Relaxed structures: Pmc21 AlInN2(100) [wurtzite (11-20)] on C2/c V2Se9(110)

2 cells of AlInN2(100) on 1 of V2Se9(110), with [011] along [001]; the film is strained by +4.1% and +3.5% in the plane and −2.1% along its normal. The learned potential PET-MAD placed the film on the substrate, for up to three pairs of terminations. DFT then relaxed up to 6 Å on each side of the interface, with the rest of the substrate held and the rest of the film rigid, and the same atoms of each slab alone.

The interface (24 Al, 24 In, 48 N, 54 Se and 12 V atoms), relaxed in r2SCAN+rVV10:
162
Lattice="8.1498 0 0 -0.5548 8.178 0 0 0 56" pbc="T T F"
Se 5.01 5.797 6.544
Se 3.109 3.157 7.386
Se 7.029 5.812 7.65
V 5.429 4.095 8.208
Se 5.545 1.676 8.54
Se 1.713 4.207 8.96
Se 1.178 0.809 9.096
Se 2.638 7.87 9.124
Se 7.366 3.017 9.352
V 3.165 2.186 9.729
Se 4.413 4.621 10.163
Se 0.354 6.111 11.221
Se 6.149 7.09 11.23
V 2.14 0.204 11.339
Se 4.249 1.508 11.878
Se 2.251 2.63 12.032
Se 7.84 0.729 12.183
Se 2.791 6.322 12.189
Se 6.31 4.296 13.354
V 7.312 6.608 13.457
Se 1.61 7.539 13.822
Se 0.136 4.526 14.505
Se 5.24 7.455 14.601
Se 3.765 4.442 15.284
V 6.214 5.373 15.649
Se 7.215 7.684 15.752
Se 6.24 3.074 16.922
Se 2.585 5.659 16.916
Se 3.695 1.149 17.123
Se 1.72 2.322 17.144
V 3.792 3.599 17.774
Se 7.421 4.897 17.829
Se 5.003 5.891 17.884
Se 7.214 0.364 19.324
Se 0.928 7.548 19.268
V 2.694 1.662 19.379
Se 4.765 2.939 20.009
Se 2.79 4.113 20.029
Se 0.245 2.188 20.23
Se 3.346 7.78 20.236
Se 6.865 5.755 21.4
V -0.283 8.066 21.504
Se 2.72 0.819 21.869
Se 6.35 0.736 22.648
Se 0.69 5.984 22.552
Se 4.32 5.9 23.331
V 6.768 6.832 23.696
Se 0.175 0.965 23.799
Se 3.135 7.165 24.909
Se 6.796 4.542 25.077
Se 4.26 2.636 25.222
Se 2.226 3.736 25.252
V 4.293 5.108 25.796
Se -0.206 6.424 25.911
Se 5.537 7.395 25.886
V 3.293 3.141 27.456
Se 1.945 1.04 27.635
Se 2.978 5.589 27.843
Se 4.215 0.821 28.205
Se 5.088 4.707 28.151
Se 7.048 2.121 28.289
Se -0.145 4.162 29.075
Se 7.333 7.84 29.604
V 0.776 2.038 29.912
Se 2.983 2.901 30.01
Se 1.146 6.665 30.383
In 3.777 0.107 31.674
N 0.468 2.212 31.742
In 7.436 4.15 31.693
In 6.966 0.598 31.831
In 3.015 4.79 31.777
N 5.203 1.631 31.996
N 0.867 5.736 31.985
N 4.249 6.446 31.979
N 2.275 0.261 33.322
N 6.074 4.325 33.325
Al 1.617 2.045 33.366
Al 4.884 2.745 33.418
N 3.042 3.339 33.385
Al 5.385 6.16 33.411
N 6.87 7.409 33.414
Al 0.554 6.928 33.47
In 3.736 0.066 34.953
In 7.125 0.713 35.001
N 0.565 2.291 34.98
In 7.53 4.161 34.978
In 2.795 4.796 34.988
N 0.852 5.848 35.024
N 4.368 6.372 35.048
N 5.195 1.762 35.056
N 2.312 0.249 36.61
Al 1.637 2.072 36.611
Al 4.903 2.811 36.61
N 3.069 3.393 36.611
N 6.109 4.338 36.61
Al 5.434 6.161 36.611
Al 0.551 6.9 36.61
N 6.866 7.481 36.611
In 3.738 0.064 38.22
In 7.138 0.721 38.221
N 5.192 1.762 38.219
N 0.575 2.303 38.221
In 7.535 4.153 38.22
In 2.785 4.81 38.221
N 0.839 5.851 38.219
N 4.373 6.392 38.221
N 2.312 0.249 39.83
Al 1.637 2.072 39.831
Al 4.903 2.811 39.83
N 3.069 3.393 39.831
N 6.109 4.338 39.83
Al 5.434 6.161 39.831
Al 0.551 6.9 39.83
N 6.866 7.481 39.831
In 3.738 0.064 41.44
In 7.138 0.721 41.441
N 5.192 1.762 41.439
N 0.575 2.303 41.441
In 7.535 4.153 41.44
In 2.785 4.81 41.441
N 0.839 5.851 41.439
N 4.373 6.392 41.441
N 2.312 0.249 43.049
Al 4.903 2.811 43.05
N 6.109 4.338 43.049
Al 0.551 6.9 43.05
Al 1.637 2.072 43.051
N 3.069 3.393 43.051
Al 5.434 6.161 43.051
N 6.866 7.481 43.051
In 3.738 0.064 44.659
In 7.138 0.721 44.661
N 5.192 1.762 44.659
N 0.575 2.303 44.661
In 7.535 4.153 44.659
In 2.785 4.81 44.661
N 0.839 5.851 44.659
N 4.373 6.392 44.661
Al 1.635 2.062 46.233
Al 4.895 2.821 46.229
Al 5.432 6.151 46.233
Al 0.542 6.91 46.229
N 2.319 0.251 46.277
N 3.055 3.395 46.277
N 6.116 4.34 46.277
N 6.852 7.484 46.277
N 5.186 1.735 47.846
N 0.533 2.273 47.849
N 0.834 5.824 47.846
N 4.331 6.362 47.849
In 3.739 0.028 47.968
In 7.092 0.702 47.974
In 7.537 4.117 47.968
In 2.74 4.791 47.974
Al 1.835 1.948 49.164
Al 4.777 3.016 49.16
Al 5.632 6.037 49.164
Al 0.425 7.105 49.16
N 2.206 0.208 49.437
N 3.017 3.269 49.441
N 6.003 4.297 49.437
N 6.815 7.357 49.441

The strained slab of Pmc21 AlInN2(100) [wurtzite (11-20)] alone (24 Al, 24 In and 48 N atoms), relaxed in r2SCAN+rVV10:
96
Lattice="8.1498 0 0 -0.5548 8.178 0 0 0 30.72" pbc="T T F"
In 3.898 0.013 6.609
In 7.12 0.819 6.609
N 5.197 1.625 6.589
N 0.478 2.236 6.587
In 7.696 4.102 6.609
In 2.768 4.908 6.609
N 0.845 5.714 6.589
N 4.276 6.325 6.587
N 2.289 0.205 8.03
N 3.061 3.312 8.03
N 6.086 4.294 8.03
N 6.858 7.401 8.029
Al 1.617 2.012 8.056
Al 4.9 2.752 8.055
Al 5.414 6.101 8.056
Al 0.548 6.841 8.055
In 3.746 0.03 9.692
In 7.148 0.669 9.69
N 5.202 1.735 9.714
N 0.588 2.248 9.715
In 7.543 4.119 9.692
In 2.795 4.758 9.69
N 0.85 5.824 9.714
N 4.386 6.337 9.715
N 2.318 0.21 11.302
Al 1.643 2.033 11.303
Al 4.91 2.772 11.303
N 3.075 3.353 11.303
N 6.116 4.299 11.302
Al 5.441 6.122 11.303
Al 0.557 6.861 11.303
N 6.873 7.442 11.303
In 3.744 0.025 12.912
In 7.144 0.682 12.913
N 5.198 1.722 12.912
N 0.582 2.264 12.914
In 7.542 4.114 12.912
In 2.792 4.771 12.913
N 0.846 5.811 12.912
N 4.379 6.353 12.914
N 2.318 0.21 14.522
Al 1.643 2.033 14.523
Al 4.91 2.772 14.523
N 3.075 3.353 14.523
N 6.116 4.299 14.522
Al 5.441 6.122 14.523
Al 0.557 6.861 14.523
N 6.873 7.442 14.523
In 3.744 0.025 16.132
In 7.144 0.682 16.133
N 5.198 1.722 16.131
N 0.582 2.264 16.133
In 7.542 4.114 16.132
In 2.792 4.771 16.133
N 0.846 5.811 16.131
N 4.379 6.353 16.133
N 2.318 0.21 17.742
Al 1.643 2.033 17.743
Al 4.91 2.772 17.742
N 3.075 3.353 17.743
N 6.116 4.299 17.742
Al 5.441 6.122 17.743
Al 0.557 6.861 17.742
N 6.873 7.442 17.743
In 3.744 0.025 19.352
In 7.144 0.682 19.353
N 5.198 1.722 19.351
N 0.582 2.264 19.353
In 7.542 4.114 19.352
In 2.792 4.771 19.353
N 0.846 5.811 19.351
N 4.379 6.353 19.353
Al 1.641 2.023 20.925
Al 4.901 2.781 20.921
Al 5.439 6.112 20.925
Al 0.549 6.87 20.921
N 2.325 0.212 20.969
N 3.061 3.356 20.97
N 6.123 4.301 20.969
N 6.859 7.445 20.97
N 5.193 1.696 22.539
N 0.54 2.233 22.541
N 0.841 5.785 22.539
N 4.337 6.322 22.541
In 7.099 0.663 22.666
In 7.543 4.078 22.66
In 2.747 4.752 22.666
In 3.191 8.167 22.66
Al 1.841 1.909 23.856
Al 4.784 2.977 23.853
Al 5.639 5.998 23.856
Al 0.432 7.066 23.853
N 2.213 0.169 24.129
N 3.024 3.229 24.133
N 6.01 4.258 24.129
N 6.821 7.318 24.133

The interface (24 Al, 24 In, 48 N, 54 Se and 12 V atoms), relaxed in r2SCAN+rVV10:
162
Lattice="8.1498 0 0 -0.5548 8.178 0 0 0 56" pbc="T T F"
Se 5.01 5.797 6.75
Se 3.109 3.157 7.592
Se 7.029 5.812 7.856
V 5.429 4.095 8.414
Se 5.545 1.676 8.746
Se 1.713 4.207 9.167
Se 1.178 0.809 9.302
Se 2.638 7.87 9.33
Se 7.366 3.017 9.559
V 3.165 2.186 9.935
Se 4.413 4.621 10.37
Se 0.354 6.111 11.427
Se 6.149 7.09 11.437
V 2.14 0.204 11.545
Se 4.249 1.508 12.085
Se 2.251 2.63 12.239
Se 7.84 0.729 12.39
Se 2.791 6.322 12.396
Se 6.31 4.296 13.56
V 7.312 6.608 13.663
Se 1.61 7.539 14.028
Se 0.136 4.526 14.711
Se 5.24 7.455 14.807
Se 3.765 4.442 15.49
V 6.214 5.373 15.855
Se 7.215 7.684 15.959
Se 6.24 3.074 17.129
Se 2.585 5.659 17.123
Se 3.695 1.149 17.33
Se 1.72 2.322 17.35
V 3.792 3.599 17.98
Se 7.421 4.897 18.035
Se 5.003 5.891 18.091
Se 7.214 0.364 19.53
Se 0.928 7.548 19.475
V 2.694 1.662 19.585
Se 4.765 2.939 20.215
Se 2.79 4.113 20.236
Se 0.245 2.188 20.437
Se 3.346 7.78 20.443
Se 6.865 5.755 21.607
V -0.283 8.066 21.71
Se 2.72 0.819 22.075
Se 0.69 5.984 22.758
Se 6.35 0.736 22.854
Se 4.32 5.9 23.537
V 6.768 6.832 23.902
Se 0.175 0.965 24.006
Se 3.207 7.224 25.144
Se 6.749 4.513 25.169
Se 4.059 2.695 25.336
Se 2.142 3.962 25.39
V 4.308 5.107 25.999
Se -0.179 6.306 26.081
Se 5.585 7.33 26.127
Se 1.911 0.911 27.291
V 3.012 3.124 27.624
Se 4.115 0.813 28.038
Se 7.214 1.982 27.961
Se 3.286 5.609 28.193
Se 5.154 4.243 28.267
Se 0.57 3.68 28.573
V 0.643 1.522 29.793
Se 7.091 7.352 29.777
Se 1.291 7.555 30.044
Se 2.898 2.594 30.148
N -0.029 1.843 31.491
N 3.769 5.882 31.724
Al 6.907 0.313 31.826
N 5.156 0.719 31.756
Al 2.621 4.474 31.844
N 0.833 4.858 31.762
Al 3.311 7.631 31.924
Al 7.741 3.621 31.988
In 4.889 2.257 33.179
In 5.312 5.738 33.168
In 0.58 6.396 33.2
In 1.597 1.648 33.254
N 6.468 3.849 33.302
N 6.809 7.44 33.323
N 2.994 3.337 33.351
N 2.13 7.976 33.371
N 0.108 1.863 34.826
Al 7.037 0.324 34.905
N 5.212 0.905 34.9
Al 7.578 3.679 34.921
Al 2.692 4.432 34.919
N 0.848 4.991 34.895
N 3.919 5.946 34.882
Al 3.246 7.756 34.935
In 1.535 1.673 36.5
In 4.935 2.329 36.501
N 2.989 3.37 36.499
N 6.523 3.911 36.501
In 5.333 5.762 36.5
In 0.583 6.418 36.501
N 6.787 7.459 36.499
N 2.17 8 36.501
Al 7.053 0.331 38.11
N 5.219 0.912 38.111
N 0.109 1.858 38.11
Al 7.584 3.681 38.111
Al 2.701 4.42 38.11
N 0.866 5.001 38.111
N 3.906 5.947 38.11
Al 3.232 7.77 38.111
In 1.535 1.673 39.72
In 4.935 2.329 39.721
N 2.989 3.37 39.719
N 6.523 3.911 39.721
In 5.333 5.762 39.72
In 0.583 6.418 39.721
N 6.787 7.459 39.719
N 2.17 8 39.721
Al 7.053 0.331 41.33
N 5.219 0.912 41.331
N 0.109 1.858 41.33
Al 7.584 3.681 41.331
Al 2.701 4.42 41.33
N 0.866 5.001 41.331
N 3.906 5.947 41.33
Al 3.232 7.77 41.331
In 1.535 1.673 42.94
In 4.935 2.329 42.941
N 2.989 3.37 42.939
N 6.523 3.911 42.941
In 5.333 5.762 42.94
In 0.583 6.418 42.941
N 6.787 7.459 42.939
N 2.17 8 42.941
N 0.109 1.858 44.549
N 3.906 5.947 44.549
Al 7.053 0.331 44.55
N 5.219 0.912 44.551
Al 7.584 3.681 44.55
Al 2.701 4.42 44.55
N 0.866 5.001 44.551
Al 3.232 7.77 44.55
In 1.537 1.675 46.149
N 2.993 3.383 46.145
N 6.531 3.896 46.146
In 5.334 5.764 46.149
N 6.791 7.472 46.145
N 2.179 7.985 46.146
In 4.938 2.317 46.151
In 0.586 6.406 46.151
Al 7.042 0.315 47.795
N 5.206 0.875 47.822
N 0.086 1.853 47.821
Al 7.562 3.658 47.798
Al 2.689 4.404 47.795
N 0.853 4.964 47.822
N 3.883 5.941 47.821
Al 3.21 7.747 47.798
In 1.7 1.653 49.226
In 4.906 2.478 49.224
In 5.498 5.742 49.226
In 0.553 6.567 49.224
N 2.982 3.272 49.262
N 6.423 3.876 49.27
N 6.779 7.36 49.262
N 2.071 7.965 49.27

The strained slab of Pmc21 AlInN2(100) [wurtzite (11-20)] alone (24 Al, 24 In and 48 N atoms), relaxed in r2SCAN+rVV10:
96
Lattice="8.1498 0 0 -0.5548 8.178 0 0 0 30.72" pbc="T T F"
N 5.186 0.791 6.572
N 0.027 1.814 6.575
N 0.834 4.88 6.572
N 3.824 5.904 6.575
Al 6.947 0.536 6.852
Al 7.805 3.556 6.852
Al 2.595 4.625 6.851
Al 3.453 7.645 6.851
In 1.555 1.632 8.056
In 4.91 2.306 8.055
In 5.352 5.721 8.056
In 0.557 6.395 8.055
N 2.997 3.341 8.172
N 6.501 3.874 8.174
N 6.795 7.43 8.172
N 2.149 7.963 8.174
N 5.217 0.898 9.748
N 0.127 1.847 9.747
N 0.865 4.987 9.749
N 3.925 5.936 9.747
Al 7.057 0.329 9.791
Al 7.597 3.656 9.79
Al 2.705 4.418 9.791
Al 3.245 7.745 9.79
In 1.55 1.66 11.365
In 4.95 2.316 11.366
N 3.004 3.357 11.364
N 6.537 3.898 11.366
In 5.347 5.749 11.365
In 0.598 6.405 11.366
N 6.801 7.446 11.364
N 2.185 7.987 11.366
Al 7.068 0.318 12.975
N 5.233 0.899 12.976
N 0.124 1.845 12.975
Al 7.599 3.668 12.976
Al 2.715 4.407 12.975
N 0.881 4.988 12.976
N 3.921 5.934 12.975
Al 3.246 7.757 12.976
In 1.55 1.66 14.585
In 4.95 2.316 14.586
N 3.004 3.357 14.584
N 6.537 3.898 14.586
In 5.347 5.749 14.585
In 0.598 6.405 14.586
N 6.801 7.446 14.584
N 2.185 7.987 14.586
Al 7.068 0.318 16.195
N 5.233 0.899 16.196
N 0.124 1.845 16.195
Al 7.599 3.668 16.196
Al 2.715 4.407 16.195
N 0.881 4.988 16.196
N 3.921 5.934 16.195
Al 3.246 7.757 16.196
In 1.55 1.66 17.804
In 4.95 2.316 17.806
N 3.004 3.357 17.804
N 6.537 3.898 17.806
In 5.347 5.749 17.804
In 0.598 6.405 17.806
N 6.801 7.446 17.804
N 2.185 7.987 17.806
Al 7.068 0.318 19.415
N 5.233 0.899 19.416
N 0.124 1.845 19.414
Al 7.599 3.668 19.416
Al 2.715 4.407 19.415
N 0.881 4.988 19.416
N 3.921 5.934 19.414
Al 3.246 7.757 19.416
In 1.551 1.663 21.014
In 4.952 2.304 21.016
N 3.008 3.37 21.01
N 6.546 3.883 21.011
In 5.349 5.752 21.014
In 0.6 6.393 21.016
N 6.805 7.459 21.01
N 2.193 7.972 21.011
Al 7.056 0.302 22.66
N 5.22 0.862 22.687
N 0.101 1.84 22.686
Al 7.577 3.645 22.663
Al 2.704 4.391 22.66
N 0.868 4.951 22.687
N 3.898 5.929 22.686
Al 3.225 7.734 22.663
In 1.715 1.641 24.091
In 4.92 2.465 24.089
N 2.996 3.259 24.127
N 6.438 3.863 24.135
In 5.512 5.73 24.091
In 0.568 6.554 24.089
N 6.794 7.348 24.127
N 2.086 7.952 24.135
